Relaxed structures: Pt2Ge on GaAs(110)

The contact is strained to fit the semiconductor's face, in one or more orientations, and the learned potential PET-MAD chose the terminations. DFT then relaxed each cell, with the semiconductor's middle held.

A periodic cell with two interfaces (As51Ga54Ge31Pt64), relaxed in r2SCAN:
200
Lattice="4.0097 5.6706 0 -12.0291 5.6706 0 2.3338 -1.0509 43.2239" pbc="T T T"
Ga -6.015 2.835 0
Ga -2.005 2.835 0
Ga 2.005 2.835 0
As -8.019 4.253 0
As -4.01 4.253 0
As 0 4.253 0
Ga -6.015 8.506 0
As -8.019 9.924 0
As -2.005 1.418 2.005
Ga -8.019 5.671 2.005
Ga -4.01 5.671 2.005
Ga 0 5.671 2.005
Ga 4.01 5.671 2.005
As -10.024 7.088 2.005
As -6.015 7.088 2.005
As -2.005 7.088 2.005
Ga -2.005 2.835 4.01
Ga 2.005 2.835 4.01
As -8.019 4.253 4.01
As -4.01 4.253 4.01
As 0 4.253 4.01
Ga -6.015 8.506 4.01
Ga -2.005 8.506 4.01
As -8.019 9.924 4.01
As -2.005 1.418 6.015
Ga -8.019 5.671 6.015
Ga -4.01 5.671 6.015
Ga 0 5.671 6.015
Ga 4.01 5.671 6.015
As -10.024 7.088 6.015
As -6.015 7.088 6.015
As -2.005 7.088 6.015
As -4.023 4.196 7.929
Ga -1.997 2.836 8.008
As 0.02 4.222 7.966
Ga -6.012 8.534 8.023
Ga -2.036 8.495 8.034
As -8.032 9.912 8.028
Ga 2.002 2.795 8.07
As -8.028 4.283 8.074
Ga -0.005 0.088 9.947
Ga -4.045 5.602 9.886
Ga 0.005 5.687 9.896
As -2.022 1.46 10.016
As -2.038 7.015 9.961
As -5.996 7.082 9.995
Ga -8.03 5.72 10.101
As -10.036 7.168 10.19
As -4.188 4.181 11.841
Ga -2.077 2.949 12.004
As -0.112 4.461 11.972
As 3.974 4.836 12.316
Ga -5.652 7.652 12.347
Ga -1.637 7.848 12.273
Ga 1.435 2.582 12.478
As -8.007 4.91 12.538
Pt -6.132 9.826 13.469
Pt -4.245 5.846 13.58
Pt -3.601 8.452 13.599
Pt -0.357 6.153 13.763
Pt 0.336 0.978 14.004
Pt 3.197 3.274 14.096
Ga 2.004 5.493 14.145
Pt -7.178 6.614 14.079
Pt -2.167 2.384 14.416
Ge -2.27 4.897 14.685
Pt -5.875 4.304 14.983
Ge -9.433 6.171 15.072
Ge -4.463 2.404 15.404
Pt 1.352 2.453 16.073
Ge -3.623 8.672 16.164
Pt -5.864 9.718 16.181
Pt 3.396 5.141 16.269
Pt -3.86 6.188 16.285
Pt -7.944 7.737 16.538
Ge -0.957 1.931 16.586
Pt -1.046 6.009 16.633
Ge -6.238 6.062 16.709
Ge 0.989 4.775 16.823
Pt -2.851 3.507 16.981
Pt -7.731 4.696 18.115
Pt -2.522 7.782 18.306
Ge -7.19 9.825 18.32
Pt 0.524 0.964 18.42
Pt 2.468 3.547 18.446
Pt -5.498 7.953 18.38
Pt 1.52 6.676 18.526
Pt -4.935 5.112 18.674
Pt -0.548 3.735 18.775
Ge -2.449 5.342 18.754
Ge -9.016 6.716 18.759
Ge -4.248 2.691 18.997
Pt -9.694 4.663 20.257
Ge -3.785 8.805 20.264
Ge 1.163 4.656 20.42
Pt -0.678 6.24 20.356
Pt -7.566 8.065 20.359
Ge -0.95 1.929 20.526
Ge -5.915 6.296 20.56
Pt 1.621 2.097 20.732
Pt 3.553 5.165 20.683
Pt -2.676 3.663 20.907
Pt -5.473 3.711 21.019
Pt -3.448 6.389 20.953
Pt -7.832 5.703 22.101
Pt 1.225 6.885 22.258
Ge -10.475 5.552 22.44
Ge -1.334 7.25 22.546
Ge -8.618 8.002 22.668
Pt 1.731 4.1 22.76
Pt -3.503 8.617 22.771
Pt -0.058 1.654 22.894
Pt -1.126 4.844 22.971
Pt -5.245 6.301 23.042
Pt -6.41 8.864 23.025
Ge -3.549 4.397 23.14
Ge -6.691 4.773 24.301
Ge 2.505 5.902 24.298
Pt -5.055 2.958 24.537
Pt -2.137 2.705 24.61
Pt -9.113 4.998 24.605
Pt 1.965 1.981 24.745
Pt -2.984 6.492 24.707
Ge 0.076 3.64 24.882
Pt 3.855 3.998 25.104
Pt 0.148 6.123 25.104
Ge -4.873 8.079 25.071
Pt -7.075 7.012 25.307
Ge 1.113 0.124 26.204
Pt -5.129 5.063 26.398
Ge -3.609 3.131 26.64
Pt -1.169 0.864 26.772
Ge -1.768 6.006 26.759
Pt 1.681 3.892 26.859
Pt -6.156 9.009 27.086
Pt -1.298 3.657 27.216
Pt -8.645 5.7 27.263
Pt -3.807 7.33 27.343
Ge 3.639 2.464 27.411
Ge -6.932 3.866 27.499
Pt 0.206 6.793 27.921
Ga 0.662 2.023 28.186
Ge 2.52 5.167 28.832
Ge -4.623 5.455 28.837
Pt -2.122 5.654 29.34
Ge -5.433 10.119 29.367
Pt 0.328 4.244 29.539
Pt -1.461 1.825 29.618
Pt -7.055 5.194 29.61
Pt -5.461 7.66 29.619
Pt 2.628 1.249 29.684
Pt 4.262 3.68 29.814
Pt -3.812 3.332 29.871
Ga 0.124 6.615 30.546
Ga 0.432 0.478 30.63
Ga -3.359 7.213 30.873
As 2.093 3.286 31.01
As -5.945 3.574 31.04
As -1.684 3.862 30.974
Ga -7.309 7.181 31.153
As 0.243 0.342 33.133
As -3.677 6.107 33.147
As 0.347 6.086 33.081
Ga 2.269 4.548 33.209
Ga -5.64 4.633 33.224
Ga -1.658 4.729 33.309
As -7.642 6.091 33.314
Ga -9.724 4.896 33.579
Ga 0.295 1.779 35.189
As -5.655 3.199 35.204
As -1.69 3.198 35.201
As 2.296 3.189 35.224
Ga -3.626 7.431 35.182
Ga 0.337 7.423 35.156
As -5.656 8.828 35.234
Ga -7.717 7.505 35.278
As 0.329 0.367 37.209
Ga -9.695 4.62 37.209
Ga -5.686 4.62 37.209
Ga -1.676 4.62 37.209
Ga 2.334 4.62 37.209
As -7.69 6.037 37.209
As -3.681 6.037 37.209
As 0.329 6.037 37.209
Ga -3.681 1.784 39.214
Ga 0.329 1.784 39.214
As -5.686 3.202 39.214
As -1.676 3.202 39.214
As 2.334 3.202 39.214
Ga -7.69 7.455 39.214
Ga -3.681 7.455 39.214
As -5.686 8.873 39.214
As 0.329 0.367 41.219
Ga -9.695 4.62 41.219
Ga -5.686 4.62 41.219
Ga -1.676 4.62 41.219
Ga 2.334 4.62 41.219
As -7.69 6.037 41.219
As -3.681 6.037 41.219
As 0.329 6.037 41.219

A periodic cell with two interfaces (As56Ga57Ge25Pt56), relaxed in r2SCAN:
194
Lattice="4.0097 5.6706 0 -12.0291 5.6706 0 3.7637 -1.409 42.4322" pbc="T T T"
Ga -6.015 2.835 0
Ga -2.005 2.835 0
Ga 2.005 2.835 0
As -8.019 4.253 0
As -4.01 4.253 0
As 0 4.253 0
Ga -6.015 8.506 0
As -8.019 9.924 0
As -2.005 1.418 2.005
Ga -8.019 5.671 2.005
Ga -4.01 5.671 2.005
Ga 0 5.671 2.005
Ga 4.01 5.671 2.005
As -10.024 7.088 2.005
As -6.015 7.088 2.005
As -2.005 7.088 2.005
Ga -2.005 2.835 4.01
Ga 2.005 2.835 4.01
As -8.019 4.253 4.01
As -4.01 4.253 4.01
As 0 4.253 4.01
Ga -6.015 8.506 4.01
Ga -2.005 8.506 4.01
As -8.019 9.924 4.01
As -2.005 1.418 6.015
Ga -8.019 5.671 6.015
Ga -4.01 5.671 6.015
Ga 0 5.671 6.015
Ga 4.01 5.671 6.015
As -10.024 7.088 6.015
As -6.015 7.088 6.015
As -2.005 7.088 6.015
Ga -1.993 2.828 8.033
Ga 1.987 2.826 8.025
As -4.013 4.239 8.017
As -8.026 4.268 8.013
As 0.003 4.263 8.013
Ga -6.025 8.52 8.03
Ga -2.019 8.511 8.005
As -8.039 9.922 8.023
As 1.951 1.414 10.038
Ga -8.046 5.731 9.976
Ga -4.055 5.691 9.987
Ga 0.025 5.706 9.994
As -2.028 7.052 9.973
As -1.984 1.45 10.071
Ga 3.989 5.618 10.066
As -6.026 7.115 10.06
As -8.009 4.319 11.943
Ga -2.077 8.506 11.908
Ga -1.992 2.951 12.047
As -4.084 4.247 11.968
As 0.018 4.345 12.014
Ga 1.958 2.802 12.067
As 3.988 4.15 12.052
Ga -5.946 8.519 12.098
As 1.862 1.279 14.001
As -1.852 1.517 14.013
Ga 0.106 5.877 13.96
Ga 3.895 5.445 14.124
Ga -8.207 5.5 14.08
As -1.776 7.423 14.095
Ga -4.646 4.946 14.225
As -5.382 7.845 14.516
Ga 0.135 3.421 15.405
Pt -3.414 6.543 15.643
Pt -6.488 6.086 15.701
Pt -5.448 3.344 15.938
Pt -4.278 9.496 15.921
Pt 0.928 5.473 16.274
Pt 1.76 1.899 16.403
Pt -1.662 2.218 16.447
Pt 3.526 4.559 16.371
Ge -3.165 4.122 16.505
Ge -7.894 7.877 16.707
Ge -10.196 5.113 16.756
Ge -1.209 6.444 16.987
Pt -4.788 5.536 17.936
Ge -7.161 4.869 17.951
Pt -2.908 8.044 18.227
Pt -4.036 2.481 18.382
Pt 0.121 0.883 18.538
Ge -0.433 3.321 18.544
Pt 1.955 3.767 18.507
Ge 1.683 6.224 18.543
Pt -8.937 6.436 18.572
Pt -7.113 9.33 18.621
Ge -5.269 7.832 18.669
Pt -2.173 4.974 18.795
Pt -6.032 4.314 20.177
Pt -2.117 2.395 20.373
Pt -0.045 5.759 20.41
Pt -4.906 9.895 20.386
Pt -6.921 7.062 20.485
Ge -1.747 7.487 20.474
Ge 1.22 0.166 20.623
Ge 3.14 2.957 20.557
Pt -4.079 6.731 20.601
Pt 0.624 2.793 20.832
Ge -3.606 4.276 20.816
Pt 2.786 5.45 20.902
Pt 2.958 0.987 22.172
Pt 4.998 3.77 22.163
Ge -7.298 5.011 22.251
Pt -4.125 2.241 22.432
Pt -1.894 5.202 22.501
Ge -5.419 7.662 22.583
Ge -1.223 2.77 22.654
Pt -2.975 8.219 22.686
Ge 0.696 5.539 22.783
Pt -4.781 5.11 22.878
Pt 0.314 0.94 23.042
Pt 2.2 3.667 22.999
Pt -9.585 5.063 24.418
Pt -7.512 7.499 24.405
Ge 4.167 4.326 24.49
Ge -5.101 2.982 24.639
Pt -2.573 3.061 24.68
Pt -6.913 4.588 24.674
Ge 2.044 1.746 24.792
Ge -2.804 5.628 24.814
Pt 2.274 5.962 24.877
Pt -0.485 6.317 24.922
Pt -4.621 7.244 24.905
Pt 0.188 3.35 24.986
Ge -4.777 9.317 26.232
Ge -6.411 6.402 26.337
Pt 2.843 3.518 26.438
Pt 0.554 0.319 26.517
Pt -4.439 4.629 26.506
Ge -1.237 2.03 26.641
Ge 0.871 5.067 26.763
Pt -1.654 4.73 26.93
Pt -3.134 7.2 27.431
Pt -6.855 4.349 27.661
Ge 2.024 1.587 27.834
Ga -4.908 2.57 27.935
Pt 4.474 1.967 28.005
Pt -5.189 8.882 28.594
Pt -2.314 2.643 28.798
Ga -3.456 5.16 28.89
Pt -0.003 6.028 28.873
Pt 1.741 3.778 29.048
Pt 4.449 4.706 28.958
Ga -8.269 5.422 29.405
Ga 2.599 6.144 29.769
As -0.463 3.788 29.941
Pt -5.387 4.103 30.029
Pt 1.85 1.148 30.235
Pt -2.3 6.993 30.15
Pt -6.395 6.879 30.34
As 3.709 2.887 30.506
As -3.912 2.228 30.73
As -4.321 8.179 30.725
As 1.845 5.739 32.294
As -2.285 5.77 32.315
As 1.768 -0.03 32.381
Ga -4.299 4.365 32.399
Ga -0.232 4.39 32.374
As -6.347 5.683 32.455
Ga -8.291 4.208 32.573
Ga 3.766 4.274 32.586
Ga -2.225 1.424 34.363
Ga 1.739 1.403 34.385
As -4.241 2.86 34.376
As -0.235 2.881 34.351
Ga -6.271 7.104 34.45
Ga -2.226 7.092 34.394
As 3.749 2.798 34.485
As -4.251 8.457 34.509
As 1.759 0.009 36.418
Ga -8.265 4.262 36.418
Ga -4.256 4.262 36.418
Ga -0.246 4.262 36.418
Ga 3.764 4.262 36.418
As -6.261 5.679 36.418
As -2.251 5.679 36.418
As 1.759 5.679 36.418
Ga -2.251 1.426 38.422
Ga 1.759 1.426 38.422
As -4.256 2.844 38.422
As -0.246 2.844 38.422
As 3.764 2.844 38.422
Ga -6.261 7.097 38.422
Ga -2.251 7.097 38.422
As -4.256 8.515 38.422
As 1.759 0.009 40.427
Ga -8.265 4.262 40.427
Ga -4.256 4.262 40.427
Ga -0.246 4.262 40.427
Ga 3.764 4.262 40.427
As -6.261 5.679 40.427
As -2.251 5.679 40.427
As 1.759 5.679 40.427

A periodic cell with two interfaces (As69Ga71Ge40Pt80), relaxed in r2SCAN:
260
Lattice="-8.0194 5.6706 0 -4.0097 -11.3412 0 -1.8017 -3.4955 45.2115" pbc="T T T"
Ga -6.015 -8.506 0
As -8.019 -7.088 0
As -4.01 -7.088 0
Ga -10.024 -2.835 0
Ga -6.015 -2.835 0
Ga -2.005 -2.835 0
As -8.019 -1.418 0
As -4.01 -1.418 0
Ga -6.015 2.835 0
As -8.019 4.253 0
As -6.015 -9.924 2.005
Ga -12.029 -5.671 2.005
Ga -8.019 -5.671 2.005
Ga -4.01 -5.671 2.005
As -10.024 -4.253 2.005
As -6.015 -4.253 2.005
As -2.005 -4.253 2.005
Ga -8.019 0 2.005
Ga -4.01 0 2.005
As -6.015 1.418 2.005
Ga -6.015 -8.506 4.01
As -8.019 -7.088 4.01
As -4.01 -7.088 4.01
Ga -10.024 -2.835 4.01
Ga -6.015 -2.835 4.01
Ga -2.005 -2.835 4.01
As -8.019 -1.418 4.01
As -4.01 -1.418 4.01
Ga -6.015 2.835 4.01
As -8.019 4.253 4.01
As -6.015 -9.924 6.015
Ga -12.029 -5.671 6.015
Ga -8.019 -5.671 6.015
Ga -4.01 -5.671 6.015
As -10.024 -4.253 6.015
As -6.015 -4.253 6.015
As -2.005 -4.253 6.015
Ga -8.019 0 6.015
Ga -4.01 0 6.015
As -6.015 1.418 6.015
As -4.029 -7.239 7.886
Ga -6.058 -8.572 8.044
As -8.032 -7.093 8.046
Ga -2.039 -2.765 7.952
Ga -6.053 -2.747 7.973
As -8 4.231 8.031
Ga -9.963 -2.864 8.081
As -4.03 -1.375 8.056
As -8.031 -1.322 8.078
Ga -6.007 2.783 8.058
Ga -4.208 -5.726 9.702
As -2.231 -4.37 9.793
Pt -8.017 0.399 9.852
Ga -12.001 -5.696 10.046
Ga -8.076 -5.583 9.99
As -6.069 -4.209 9.955
As -5.97 -9.927 10.101
As -5.832 1.362 10.101
As -10.048 -4.186 10.235
Ga -3.879 -0.189 10.23
Ga -8.39 -1.061 11.641
As -4.051 -6.978 11.825
Pt -9.661 -8.522 12.022
As -7.786 -7.096 11.974
As -2.657 -3.474 12.022
As -7.865 3.938 12.027
Ga -5.653 -3.27 12.181
Pt -5.917 -8.65 12.281
Pt -10.097 -2.787 12.275
Pt -3.89 -1.356 12.425
Pt -8.378 1.474 12.499
Pt -5.52 -11.389 12.859
Ga -3.82 1.157 13.02
Pt -4.05 -4.973 13.335
Pt -7.465 -2.262 13.54
Ga -11.64 -4.329 13.564
Ge -5.736 -0.509 13.922
Ga -8.882 -4.367 13.982
Ga -9.611 -0.474 14.011
Pt -8.574 -6.779 14.224
Pt -3.935 -7.623 14.29
Pt -11.366 -6.693 14.464
Pt -5.843 1.841 14.556
Ge -6.371 -7.935 14.742
Pt -4.946 -2.736 14.721
Ge -8.294 2.202 14.838
Ge -1.768 -0.457 15.263
Pt -5.782 -5.539 15.409
Pt -9.187 -2.464 15.698
Pt -2.393 -2.733 16.006
Ge -6.934 -3.329 16.174
Pt -6.893 -9.732 16.346
Pt -9.222 0.423 16.308
Ge -3.524 -8.348 16.528
Ge -3.73 -5.054 16.565
Ge -10.667 -6.192 16.724
Pt -8.265 -5.448 16.698
Ge -4.489 -1.739 16.923
Ge -5.449 1.748 16.878
Ge -7.111 -7.535 17.661
Pt -10.383 -4.134 18.109
Pt -2.795 -6.686 18.213
Ge -1.262 -2.849 18.265
Ge -8.329 -0.758 18.309
Pt -5.013 -8.652 18.41
Pt -9.424 -7.634 18.402
Pt -6.423 -2.279 18.387
Pt -4.464 0.129 18.435
Pt -5.604 -5.737 18.479
Pt -3.692 -3.54 18.536
Ge -6.071 -10.845 18.571
Pt -7.248 1.467 18.559
Pt -11.985 -6.46 18.817
Ge -7.859 -4.324 18.897
Pt -7.507 -9.09 20.106
Pt -9.089 -2.498 20.072
Pt -2.557 -1.527 20.087
Pt -9.653 0.877 20.144
Ge -4.032 -5.267 20.435
Ge -11.387 -3.335 20.384
Ge -4.939 -1.676 20.437
Pt -7.843 -6.257 20.456
Ge -5.778 1.66 20.599
Ge -10.296 -6.527 20.746
Pt -6.09 -3.909 20.709
Pt -7.182 -0.5 20.7
Pt -5.308 -7.407 20.872
Pt -5.186 -10.671 21.049
Pt -8.036 3.012 20.999
Pt -10.601 -1.06 21.993
Pt -9.556 -4.498 22.11
Pt -3.781 -0.015 22.218
Pt -3.209 -3.278 22.255
Ge -8.309 -2.183 22.436
Ge -6.485 -9.028 22.485
Pt -8.838 -7.93 22.504
Ge -1.589 -1.374 22.593
Ge -9.126 0.943 22.602
Pt -5.902 -2.018 22.711
Ge -7.432 -5.709 22.818
Pt -5.023 -5.428 22.838
Pt -3.972 -9.008 22.9
Pt -6.741 1.322 22.867
Pt -11.31 -6.438 23.094
Ge -3.52 -6.886 24.341
Ge -5.233 -0.232 24.311
Pt -7.653 -9.736 24.521
Ge -4.408 -3.373 24.464
Pt -9.526 -2.811 24.488
Pt -6.762 -3.941 24.613
Ge -9.852 -8.268 24.738
Pt -5.886 -7.504 24.659
Pt -2.871 -1.449 24.719
Pt -7.806 -0.627 24.671
Pt -2.41 -4.781 24.769
Pt -5.012 -10.614 24.919
Pt -8.259 2.809 24.872
Pt -8.446 -6.221 25.04
Ge -10.568 -4.924 25
Pt -3.604 -8.336 26.322
Ge -6.167 -5.64 26.301
Pt -5.522 -1.799 26.319
Pt -6.272 1.049 26.278
Ge -7.895 -2.617 26.369
Ge -12.583 -6.711 26.53
Ge -8.712 0.745 26.567
Ge -5.934 -8.927 26.766
Pt -8.34 -8.422 26.86
Pt -6.778 -11.221 27.046
Pt -3.85 -5.653 27.113
Pt -2.051 -2.853 27.135
Pt -10.35 -6.288 27.252
Ge -4.327 -3.332 27.782
Pt -7.821 -6.014 28.034
Ge -10.503 -3.895 28.042
Ge -4.958 -0.026 28.088
Ge -10.007 -8.385 28.644
Pt -8.218 -3.371 28.672
Pt -4.637 -8.45 28.911
Pt -9.634 0.613 28.862
Pt -7.272 -9.641 29.34
Pt -6.871 0.744 29.338
Ga -6.255 -12.074 29.397
Pt -5.646 -4.774 29.351
Pt -5.719 -2.007 29.414
Pt -12.532 -8.257 29.513
Pt -11.802 -5.543 29.546
Ge -3.63 -6.11 29.63
As -6.5 -6.994 29.798
As -8.356 -1.227 29.761
Ga -9.404 -4.997 30.342
Pt -8.691 -7.386 30.73
Ga -9.156 -9.872 30.999
Ga -5.25 -9.824 30.982
Ga -2.141 -3.789 30.983
As -3.789 -1.915 30.98
As -11.161 -7.232 31.228
Ga -6.568 -3.566 31.311
As -3.423 -7.896 31.368
Pt -8.95 -2.796 31.526
Ga -7.952 -6.409 33.005
Ga -8.06 -0.974 33.036
As -5.936 0.548 33.121
Ga -7.851 -12.072 33.177
As -5.82 -10.609 33.219
Ga -3.843 -6.249 33.193
As -5.912 -4.956 33.212
As -9.816 0.797 33.16
As -9.639 -4.618 33.275
Ga -11.677 -6.067 33.355
Ga -9.82 -9.241 35.097
As -7.852 -7.771 35.086
Ga -5.807 -9.114 35.18
As -11.764 -7.725 35.175
As -3.811 -7.692 35.206
Ga -5.874 -3.526 35.209
Ga -1.777 -3.448 35.156
As -3.829 -2.127 35.183
Ga -9.792 -3.388 35.344
As -7.799 -2.009 35.269
Ga -7.834 -6.367 37.148
Ga -7.818 -12.009 37.175
As -9.804 -10.566 37.179
As -5.815 -10.578 37.17
Ga -11.829 -6.336 37.198
Ga -3.809 -6.299 37.208
As -9.827 -4.929 37.225
As -5.837 -4.928 37.21
Ga -7.798 -0.608 37.237
As -9.811 0.79 37.176
Ga -9.821 -9.166 39.197
Ga -5.811 -9.166 39.197
As -11.826 -7.748 39.197
As -7.816 -7.748 39.197
As -3.807 -7.748 39.197
Ga -9.821 -3.495 39.197
Ga -5.811 -3.495 39.197
Ga -1.802 -3.496 39.197
As -7.816 -2.078 39.197
As -3.807 -2.078 39.197
Ga -7.816 -12.001 41.202
As -9.821 -10.584 41.202
As -5.811 -10.584 41.202
Ga -11.826 -6.331 41.202
Ga -7.816 -6.331 41.202
Ga -3.807 -6.331 41.202
As -9.821 -4.913 41.202
As -5.811 -4.913 41.202
Ga -7.816 -0.66 41.202
As -9.821 0.757 41.202
Ga -9.821 -9.166 43.207
Ga -5.811 -9.166 43.207
As -11.826 -7.748 43.207
As -7.816 -7.748 43.207
As -3.807 -7.748 43.207
Ga -9.821 -3.495 43.207
Ga -5.811 -3.495 43.207
Ga -1.802 -3.495 43.207
As -7.816 -2.078 43.207
As -3.807 -2.078 43.207
